Relaxed structures from a DFT study of NEt3 adsorbed on β-Si3N4(0001) with 6.0 NH2 and 6.0 NH per nm²

They can include metastable forms and reference structures, such as a clean host or a free molecule. Learned potentials proposed many of the starting structures, and made any amorphous part.

A slab (C6H60N70Si45), relaxed in r2SCAN+rVV10 with the first 60 atoms held:
181
Lattice="13.1581 0 0 -6.5791 11.3953 0 0 0 30" pbc="T T F"
H 10.907 0.976 5
H 6.859 1.361 5
H 1.971 1.461 5
H 4.328 4.775 5
H 0.28 5.159 5
H 8.55 5.26 5
H -2.251 8.573 5
H 6.859 8.957 5
H 1.971 9.058 5
H 4.546 1.866 5.36
H -0.657 2.727 5.36
H 9.268 3.005 5.359
H -2.033 5.664 5.36
H 5.922 6.525 5.36
H 2.689 6.803 5.359
H 4.546 9.463 5.36
H -0.657 10.323 5.36
H -3.89 10.602 5.359
N 8.772 0 6.197
Si 10.487 0.212 6.197
Si 7.731 1.379 6.197
Si 1.52 2.207 6.197
N -0.203 2.392 6.197
N 4.609 2.426 6.197
N 8.752 2.779 6.197
N 2.193 3.798 6.197
Si 3.908 4.011 6.197
Si 1.152 5.177 6.197
Si 8.099 6.006 6.197
N -1.97 6.225 6.197
N 6.376 6.191 6.197
N 2.173 6.577 6.197
N -4.386 7.597 6.197
Si -2.672 7.809 6.197
Si 7.731 8.975 6.197
Si 1.52 9.804 6.197
N -0.203 9.989 6.197
N 4.609 10.023 6.197
N -4.406 10.375 6.197
N 4.386 0 7.649
N 10.985 1.02 7.649
N 1.97 1.372 7.649
N 6.782 1.406 7.649
Si 5.059 1.591 7.649
Si -1.152 2.42 7.649
Si 9.251 3.586 7.649
N -2.193 3.799 7.649
N 4.406 4.818 7.649
N 0.203 5.205 7.649
N 8.549 5.171 7.649
Si -1.52 5.389 7.649
Si 5.427 6.218 7.649
Si 2.672 7.384 7.649
N 4.386 7.597 7.649
N -2.173 8.617 7.649
N 1.97 8.969 7.649
N 6.782 9.003 7.649
Si 5.059 9.188 7.649
Si -1.152 10.017 7.649
Si -3.908 11.183 7.649
N 8.772 0 9.131
Si 10.493 0.201 9.102
Si 7.738 1.39 9.102
Si 1.505 2.208 9.102
N -0.22 2.392 9.096
N 4.617 2.413 9.096
N 8.76 2.791 9.095
N 2.193 3.799 9.131
Si 3.914 3.998 9.102
Si 1.159 5.189 9.102
Si 8.085 6.007 9.1
N -1.961 6.211 9.095
N 6.359 6.189 9.095
N 2.181 6.591 9.096
N -4.386 7.597 9.126
Si -2.666 7.797 9.1
Si 7.738 8.987 9.1
Si 1.506 9.805 9.102
N -0.218 9.989 9.095
N 4.616 10.01 9.095
N -4.399 10.39 9.095
N 10.988 1.004 10.557
N 1.952 1.377 10.557
N 6.795 1.418 10.557
Si 5.075 1.586 10.557
Si -1.164 2.409 10.557
Si 9.245 3.602 10.557
N 4.41 4.801 10.557
N 0.216 5.218 10.557
N 8.532 5.174 10.552
Si -1.504 5.387 10.557
Si 5.416 6.206 10.557
Si 2.668 7.401 10.557
N -2.168 8.601 10.552
N 1.954 8.974 10.557
N 6.794 9.016 10.552
Si 5.075 9.185 10.557
Si -1.163 10.004 10.557
Si -3.913 11.199 10.557
N 4.385 -0.001 10.652
N -2.194 3.8 10.651
N 4.387 7.597 10.651
N -0.158 2.42 11.94
N 4.562 2.452 11.94
N 8.746 2.73 11.941
N 6.421 6.21 11.94
N -2.01 6.255 11.94
N 2.174 6.524 11.94
N -0.159 10.008 11.941
N 4.569 10.052 11.941
N -4.412 10.326 11.94
Si 10.477 0.227 12.021
Si 7.723 1.363 12.021
Si 1.536 2.21 12.019
Si 3.897 4.024 12.019
Si 1.145 5.162 12.019
Si 8.118 6.008 12.014
Si -2.683 7.826 12.013
Si 7.722 8.957 12.013
Si 1.537 9.805 12.021
N 8.772 0 12.185
N 2.193 3.799 12.185
N -4.387 7.597 12.158
H 4.146 1.819 12.622
H 9.496 2.698 12.63
H -0.499 3.097 12.622
H -2.438 5.621 12.615
H 2.931 6.48 12.622
H 6.086 6.897 12.615
H 4.166 9.419 12.63
H -3.65 10.273 12.615
H -0.505 10.674 12.63
N 10.915 1.129 13.431
N 6.722 1.292 13.431
N 2.096 1.378 13.429
N 4.338 4.925 13.429
N 0.144 5.093 13.429
N 8.693 5.205 13.431
N -2.276 8.726 13.43
N 6.738 8.861 13.43
N 2.099 8.975 13.431
H 1.779 0.428 13.56
H 11.896 1.331 13.564
H 6.057 2.041 13.564
H 8.362 4.271 13.625
H 5.319 5.126 13.56
H -0.521 5.842 13.559
H 1.783 8.024 13.564
H -1.302 8.906 13.625
H 6.095 9.615 13.623
H 10.486 0.799 14.284
H 7.223 1.086 14.284
H 2.025 1.912 14.284
H 3.91 4.597 14.284
H 0.642 4.888 14.284
H 8.687 5.794 14.253
H -2.784 8.427 14.252
H 7.251 8.572 14.253
H 2.027 9.512 14.284
H -2.34 6.264 15.09
H 6.589 6.494 15.089
H -4.258 10.04 15.087
C -2.28 6.243 16.18
C 6.539 6.447 16.178
C -4.272 10.105 16.177
N 8.768 7.599 16.314
H -2.666 5.282 16.519
H 6.052 5.509 16.453
H 8.444 5.561 16.533
H -1.226 6.286 16.46
H 5.896 7.258 16.52
H -2.463 8.337 16.532
H 7.165 8.898 16.528
H -3.247 10.252 16.518
H -4.837 10.996 16.455
C 7.932 6.49 16.788
C -3.012 7.429 16.788
C -4.934 8.878 16.785
H 7.86 6.512 17.892
H -2.996 7.357 17.893
H -4.88 8.93 17.89

A slab (C6H60N70Si45), relaxed in r2SCAN+rVV10 with the first 60 atoms held:
181
Lattice="13.1581 0 0 -6.5791 11.3953 0 0 0 30" pbc="T T F"
H 10.907 0.976 5
H 6.859 1.361 5
H 1.971 1.461 5
H 4.328 4.775 5
H 0.28 5.159 5
H 8.55 5.26 5
H -2.251 8.573 5
H 6.859 8.957 5
H 1.971 9.058 5
H 4.546 1.866 5.36
H -0.657 2.727 5.36
H 9.268 3.005 5.359
H -2.033 5.664 5.36
H 5.922 6.525 5.36
H 2.689 6.803 5.359
H 4.546 9.463 5.36
H -0.657 10.323 5.36
H -3.89 10.602 5.359
N 8.772 0 6.197
Si 10.487 0.212 6.197
Si 7.731 1.379 6.197
Si 1.52 2.207 6.197
N -0.203 2.392 6.197
N 4.609 2.426 6.197
N 8.752 2.779 6.197
N 2.193 3.798 6.197
Si 3.908 4.011 6.197
Si 1.152 5.177 6.197
Si 8.099 6.006 6.197
N -1.97 6.225 6.197
N 6.376 6.191 6.197
N 2.173 6.577 6.197
N -4.386 7.597 6.197
Si -2.672 7.809 6.197
Si 7.731 8.975 6.197
Si 1.52 9.804 6.197
N -0.203 9.989 6.197
N 4.609 10.023 6.197
N -4.406 10.375 6.197
N 4.386 0 7.649
N 10.985 1.02 7.649
N 1.97 1.372 7.649
N 6.782 1.406 7.649
Si 5.059 1.591 7.649
Si -1.152 2.42 7.649
Si 9.251 3.586 7.649
N -2.193 3.799 7.649
N 4.406 4.818 7.649
N 0.203 5.205 7.649
N 8.549 5.171 7.649
Si -1.52 5.389 7.649
Si 5.427 6.218 7.649
Si 2.672 7.384 7.649
N 4.386 7.597 7.649
N -2.173 8.617 7.649
N 1.97 8.969 7.649
N 6.782 9.003 7.649
Si 5.059 9.188 7.649
Si -1.152 10.017 7.649
Si -3.908 11.183 7.649
N 8.772 0.001 9.132
Si 10.493 0.201 9.102
Si 7.738 1.391 9.102
Si 1.506 2.208 9.102
N -0.219 2.392 9.095
N 4.617 2.412 9.095
N 8.76 2.793 9.095
N 2.193 3.799 9.131
Si 3.915 3.998 9.102
Si 1.159 5.189 9.102
Si 8.085 6.007 9.102
N -1.962 6.212 9.095
N 6.361 6.191 9.093
N 2.18 6.591 9.095
N -4.386 7.598 9.133
Si -2.664 7.798 9.102
Si 7.738 8.988 9.102
Si 1.506 9.805 9.102
N -0.219 9.99 9.095
N 4.617 10.01 9.095
N -4.398 10.39 9.095
N 4.386 0.001 10.648
N 10.991 1.002 10.558
N 1.951 1.377 10.557
N 6.795 1.421 10.557
Si 5.074 1.589 10.557
Si -1.162 2.408 10.557
Si 9.248 3.603 10.556
N -2.192 3.799 10.649
N 4.415 4.799 10.553
N 0.216 5.218 10.557
N 8.534 5.176 10.556
Si -1.503 5.385 10.556
Si 5.415 6.207 10.553
Si 2.666 7.4 10.557
N 4.385 7.597 10.648
N -2.166 8.6 10.557
N 1.951 8.974 10.557
N 6.796 9.02 10.558
Si 5.075 9.184 10.557
Si -1.163 10.007 10.556
Si -3.912 11.2 10.557
N -0.158 2.42 11.94
N 4.558 2.451 11.939
N 8.755 2.727 11.939
N 6.432 6.239 11.927
N -2.015 6.251 11.939
N 2.175 6.524 11.94
N -0.158 10.021 11.938
N 4.562 10.048 11.941
N -4.403 10.325 11.941
Si 10.477 0.227 12.02
Si 7.725 1.365 12.019
Si 1.537 2.211 12.02
Si 3.897 4.028 12.022
Si 1.144 5.162 12.021
Si 8.122 6.013 12.017
Si -2.676 7.825 12.02
Si 7.727 8.961 12.018
Si 1.536 9.808 12.019
N 8.773 0.001 12.185
N 2.193 3.799 12.184
N -4.38 7.601 12.187
H 4.139 1.817 12.619
H 9.513 2.681 12.62
H -0.497 3.099 12.621
H -2.426 5.618 12.623
H 2.948 6.452 12.603
H 6.096 6.926 12.602
H 4.139 9.414 12.619
H -3.646 10.281 12.621
H -0.498 10.698 12.62
N 10.918 1.128 13.429
N 6.724 1.301 13.428
N 2.097 1.381 13.431
N 4.362 4.955 13.386
N 0.146 5.09 13.431
H 5.34 5.206 13.437
N 8.669 5.177 13.428
N -2.233 8.726 13.429
N 6.725 8.89 13.429
N 2.094 8.971 13.425
H 1.787 8.016 13.545
H 1.781 0.431 13.569
H 11.897 1.337 13.56
H 6.053 2.046 13.553
H 8.361 4.224 13.559
H -0.517 5.838 13.573
H -1.253 8.931 13.56
H 6.054 9.636 13.552
H 10.488 0.804 14.284
H 7.224 1.104 14.284
H 2.033 1.921 14.283
H 3.992 4.747 14.308
H 0.648 4.871 14.28
H 8.616 5.711 14.284
H -2.662 8.398 14.284
H 7.233 8.705 14.284
H 2.027 9.496 14.286
H 3.794 7.192 14.943
H 4.287 2.51 15.214
H 5.941 6.151 15.584
H 6.172 4.026 15.743
H 4.807 8.321 15.842
C 4.236 7.394 15.92
C 4.732 2.514 16.213
H 1.816 5.656 16.212
H 5.465 1.707 16.258
H 1.944 3.897 16.28
C 5.15 6.253 16.334
N 4.46 4.968 16.414
C 5.396 3.852 16.495
H 3.433 7.559 16.643
H 3.947 2.285 16.936
C 2.027 4.811 16.872
H 5.65 6.495 17.293
H 5.904 3.823 17.478
C 3.428 4.935 17.456
H 1.268 4.785 17.657
H 3.619 4.097 18.135
H 3.494 5.839 18.072

A slab (C6H60N70Si45), relaxed in r2SCAN+rVV10 with the first 60 atoms held:
181
Lattice="13.1581 0 0 -6.5791 11.3953 0 0 0 30" pbc="T T F"
H 10.907 0.976 5
H 6.859 1.361 5
H 1.971 1.461 5
H 4.328 4.775 5
H 0.28 5.159 5
H 8.55 5.26 5
H -2.251 8.573 5
H 6.859 8.957 5
H 1.971 9.058 5
H 4.546 1.866 5.36
H -0.657 2.727 5.36
H 9.268 3.005 5.359
H -2.033 5.664 5.36
H 5.922 6.525 5.36
H 2.689 6.803 5.359
H 4.546 9.463 5.36
H -0.657 10.323 5.36
H -3.89 10.602 5.359
N 8.772 0 6.197
Si 10.487 0.212 6.197
Si 7.731 1.379 6.197
Si 1.52 2.207 6.197
N -0.203 2.392 6.197
N 4.609 2.426 6.197
N 8.752 2.779 6.197
N 2.193 3.798 6.197
Si 3.908 4.011 6.197
Si 1.152 5.177 6.197
Si 8.099 6.006 6.197
N -1.97 6.225 6.197
N 6.376 6.191 6.197
N 2.173 6.577 6.197
N -4.386 7.597 6.197
Si -2.672 7.809 6.197
Si 7.731 8.975 6.197
Si 1.52 9.804 6.197
N -0.203 9.989 6.197
N 4.609 10.023 6.197
N -4.406 10.375 6.197
N 4.386 0 7.649
N 10.985 1.02 7.649
N 1.97 1.372 7.649
N 6.782 1.406 7.649
Si 5.059 1.591 7.649
Si -1.152 2.42 7.649
Si 9.251 3.586 7.649
N -2.193 3.799 7.649
N 4.406 4.818 7.649
N 0.203 5.205 7.649
N 8.549 5.171 7.649
Si -1.52 5.389 7.649
Si 5.427 6.218 7.649
Si 2.672 7.384 7.649
N 4.386 7.597 7.649
N -2.173 8.617 7.649
N 1.97 8.969 7.649
N 6.782 9.003 7.649
Si 5.059 9.188 7.649
Si -1.152 10.017 7.649
Si -3.908 11.183 7.649
N 8.772 0 9.132
Si 10.493 0.201 9.101
Si 7.738 1.391 9.102
Si 1.506 2.208 9.102
N -0.219 2.392 9.095
N 4.617 2.413 9.095
N 8.759 2.793 9.095
N 2.193 3.799 9.132
Si 3.915 3.999 9.103
Si 1.159 5.188 9.102
Si 8.085 6.006 9.103
N -1.963 6.211 9.095
N 6.36 6.19 9.096
N 2.18 6.59 9.095
N -4.387 7.597 9.132
Si -2.665 7.797 9.102
Si 7.737 8.987 9.103
Si 1.505 9.805 9.102
N -0.219 9.989 9.095
N 4.616 10.01 9.094
N -4.399 10.389 9.095
N 4.386 0 10.649
N 10.991 1.002 10.556
N 1.953 1.376 10.556
N 6.794 1.42 10.556
Si 5.074 1.587 10.556
Si -1.163 2.409 10.556
Si 9.245 3.603 10.557
N -2.194 3.799 10.65
N 4.413 4.802 10.558
N 0.215 5.217 10.557
N 8.531 5.176 10.558
Si -1.505 5.386 10.557
Si 5.417 6.209 10.559
Si 2.666 7.399 10.556
N 4.384 7.597 10.648
N -2.167 8.598 10.554
N 1.951 8.972 10.556
N 6.792 9.018 10.557
Si 5.072 9.184 10.555
Si -1.165 10.004 10.556
Si -3.912 11.198 10.557
N -0.157 2.42 11.939
N 4.562 2.452 11.939
N 8.754 2.721 11.937
N 6.423 6.227 11.94
N -2.014 6.252 11.939
N 2.174 6.523 11.939
N -0.157 10.017 11.936
N 4.548 10.045 11.936
N -4.403 10.323 11.938
Si 10.472 0.228 12.017
Si 7.721 1.362 12.019
Si 1.538 2.208 12.017
Si 3.898 4.026 12.02
Si 1.144 5.161 12.019
Si 8.118 6.011 12.023
Si -2.679 7.825 12.021
Si 7.722 8.962 12.021
Si 1.535 9.806 12.018
N 8.769 -0.001 12.184
N 2.193 3.798 12.184
N -4.383 7.601 12.188
H 4.141 1.82 12.619
H 9.511 2.674 12.618
H -0.493 3.102 12.619
H -2.432 5.622 12.624
H 2.932 6.477 12.619
H 6.089 6.902 12.629
H 4.108 9.412 12.605
H -3.644 10.272 12.618
H -0.498 10.693 12.619
N 10.914 1.134 13.421
N 6.719 1.292 13.427
N 2.103 1.382 13.427
N 4.338 4.928 13.427
N 0.143 5.091 13.428
N 8.676 5.163 13.421
N -2.234 8.733 13.415
N 6.715 8.913 13.426
N 2.097 8.973 13.426
H 5.995 9.625 13.441
H 11.894 1.349 13.541
H 8.366 4.207 13.527
H 1.802 0.429 13.58
H 6.05 2.037 13.559
H 5.317 5.141 13.558
H -0.526 5.836 13.561
H 1.786 8.021 13.558
H -1.262 8.946 13.58
H 10.506 0.793 14.28
H 7.214 1.08 14.282
H 2.038 1.928 14.274
H 3.909 4.606 14.284
H 0.64 4.882 14.282
H 8.594 5.677 14.286
H -2.744 8.546 14.264
H 7.259 8.954 14.28
H 2.033 9.508 14.281
H -2.525 11.262 14.742
H 6.525 11.209 15.024
H 8.735 7.6 15.134
C -2.348 11.312 15.816
H 4.732 0.864 16.031
H -1.655 10.514 16.088
C 6.511 11.351 16.105
C 8.68 7.586 16.226
H 2.344 0.745 16.348
H 0.298 0.96 16.321
N -4.49 10.086 16.265
H 5.473 11.307 16.44
H 7.637 7.434 16.503
H 9.245 6.723 16.585
H -2.824 8.888 16.57
C -3.656 11.247 16.587
H 6.784 9.316 16.669
C -3.89 8.864 16.803
C -5.844 10.262 16.797
H -3.462 11.286 17.677
H -3.964 8.849 17.908
H -5.806 10.453 17.888

A slab (C6H60N70Si45), relaxed in r2SCAN+rVV10 with the first 60 atoms held:
181
Lattice="13.1581 0 0 -6.5791 11.3953 0 0 0 30" pbc="T T F"
H 10.907 0.976 5
H 6.859 1.361 5
H 1.971 1.461 5
H 4.328 4.775 5
H 0.28 5.159 5
H 8.55 5.26 5
H -2.251 8.573 5
H 6.859 8.957 5
H 1.971 9.058 5
H 4.546 1.866 5.36
H -0.657 2.727 5.36
H 9.268 3.005 5.359
H -2.033 5.664 5.36
H 5.922 6.525 5.36
H 2.689 6.803 5.359
H 4.546 9.463 5.36
H -0.657 10.323 5.36
H -3.89 10.602 5.359
N 8.772 0 6.197
Si 10.487 0.212 6.197
Si 7.731 1.379 6.197
Si 1.52 2.207 6.197
N -0.203 2.392 6.197
N 4.609 2.426 6.197
N 8.752 2.779 6.197
N 2.193 3.798 6.197
Si 3.908 4.011 6.197
Si 1.152 5.177 6.197
Si 8.099 6.006 6.197
N -1.97 6.225 6.197
N 6.376 6.191 6.197
N 2.173 6.577 6.197
N -4.386 7.597 6.197
Si -2.672 7.809 6.197
Si 7.731 8.975 6.197
Si 1.52 9.804 6.197
N -0.203 9.989 6.197
N 4.609 10.023 6.197
N -4.406 10.375 6.197
N 4.386 0 7.649
N 10.985 1.02 7.649
N 1.97 1.372 7.649
N 6.782 1.406 7.649
Si 5.059 1.591 7.649
Si -1.152 2.42 7.649
Si 9.251 3.586 7.649
N -2.193 3.799 7.649
N 4.406 4.818 7.649
N 0.203 5.205 7.649
N 8.549 5.171 7.649
Si -1.52 5.389 7.649
Si 5.427 6.218 7.649
Si 2.672 7.384 7.649
N 4.386 7.597 7.649
N -2.173 8.617 7.649
N 1.97 8.969 7.649
N 6.782 9.003 7.649
Si 5.059 9.188 7.649
Si -1.152 10.017 7.649
Si -3.908 11.183 7.649
N 8.772 0 9.132
Si 10.493 0.201 9.102
Si 7.737 1.39 9.102
Si 1.505 2.207 9.103
N -0.22 2.392 9.095
N 4.618 2.413 9.095
N 8.76 2.792 9.095
N 2.193 3.798 9.131
Si 3.914 3.998 9.103
Si 1.159 5.188 9.102
Si 8.085 6.006 9.102
N -1.962 6.211 9.095
N 6.36 6.189 9.095
N 2.181 6.59 9.095
N -4.386 7.596 9.132
Si -2.665 7.797 9.102
Si 7.738 8.987 9.102
Si 1.506 9.805 9.102
N -0.219 9.988 9.095
N 4.617 10.01 9.095
N -4.399 10.389 9.094
N 4.386 0 10.648
N 10.991 1.002 10.557
N 1.949 1.375 10.557
N 6.795 1.421 10.558
Si 5.074 1.587 10.558
Si -1.163 2.409 10.557
Si 9.247 3.601 10.556
N -2.193 3.799 10.648
N 4.411 4.8 10.558
N 0.216 5.22 10.556
N 8.53 5.173 10.557
Si -1.504 5.386 10.556
Si 5.415 6.206 10.557
Si 2.667 7.4 10.556
N 4.386 7.596 10.648
N -2.167 8.598 10.557
N 1.952 8.973 10.557
N 6.794 9.014 10.556
Si 5.075 9.182 10.555
Si -1.164 10.005 10.557
Si -3.913 11.199 10.555
N -0.158 2.428 11.938
N 4.559 2.45 11.941
N 8.757 2.723 11.939
N -2.017 6.25 11.94
N 6.42 6.217 11.94
N 2.175 6.525 11.939
N -0.159 10.016 11.94
N 4.561 10.047 11.937
N -4.396 10.308 11.931
Si 10.476 0.224 12.018
Si 7.725 1.362 12.019
Si 1.538 2.208 12.025
Si 3.896 4.024 12.02
Si 1.145 5.162 12.018
Si 8.114 6.004 12.021
Si -2.683 7.822 12.019
Si 7.723 8.954 12.018
Si 1.536 9.805 12.02
N 2.192 3.8 12.183
N 8.771 7.592 12.186
N 2.193 11.394 12.185
H 4.117 1.818 12.61
H 9.513 2.679 12.62
H -0.498 3.112 12.613
H -2.432 5.616 12.622
H 2.932 6.478 12.62
H 6.08 6.892 12.624
H 4.145 9.414 12.62
H -3.637 10.259 12.61
H -0.497 10.695 12.621
N 10.925 1.124 13.426
N 6.722 1.296 13.426
N 2.097 1.356 13.408
N 4.336 4.923 13.432
N 0.144 5.098 13.426
N 8.674 5.17 13.43
N -2.244 8.725 13.43
N 6.723 8.892 13.428
N 2.096 8.973 13.429
H 1.815 0.387 13.462
H 11.909 1.322 13.542
H 6.048 2.039 13.549
H 6.057 9.643 13.548
H 8.361 4.219 13.559
H 5.317 5.121 13.569
H -0.519 5.847 13.564
H 1.785 8.021 13.559
H -1.264 8.93 13.56
H 10.509 0.794 14.286
H 7.214 1.095 14.285
H 2 1.804 14.317
H 3.904 4.581 14.279
H 0.641 4.876 14.277
H 8.597 5.705 14.284
H -2.67 8.39 14.284
H 7.23 8.713 14.283
H 2.026 9.507 14.283
H 4.242 1.538 15.145
H -0.3 2.701 15.077
H -5.934 11.269 15.577
H -4.211 10.91 15.655
C 4.387 1.699 16.214
C -0.393 2.81 16.158
H 3.4 3.601 16.299
H 1.317 4.09 16.348
C -5.103 11.082 16.26
H 5.374 2.137 16.375
H -1.115 3.604 16.354
N 1.961 2.13 16.503
H -0.801 1.881 16.561
H 4.379 0.721 16.701
C 3.311 2.616 16.77
C 0.953 3.149 16.775
H -5.32 10.173 16.827
C 1.674 0.865 17.203
H 0.777 0.992 17.819
H 2.488 0.646 17.905
H 3.471 2.775 17.854
H 0.841 3.325 17.861
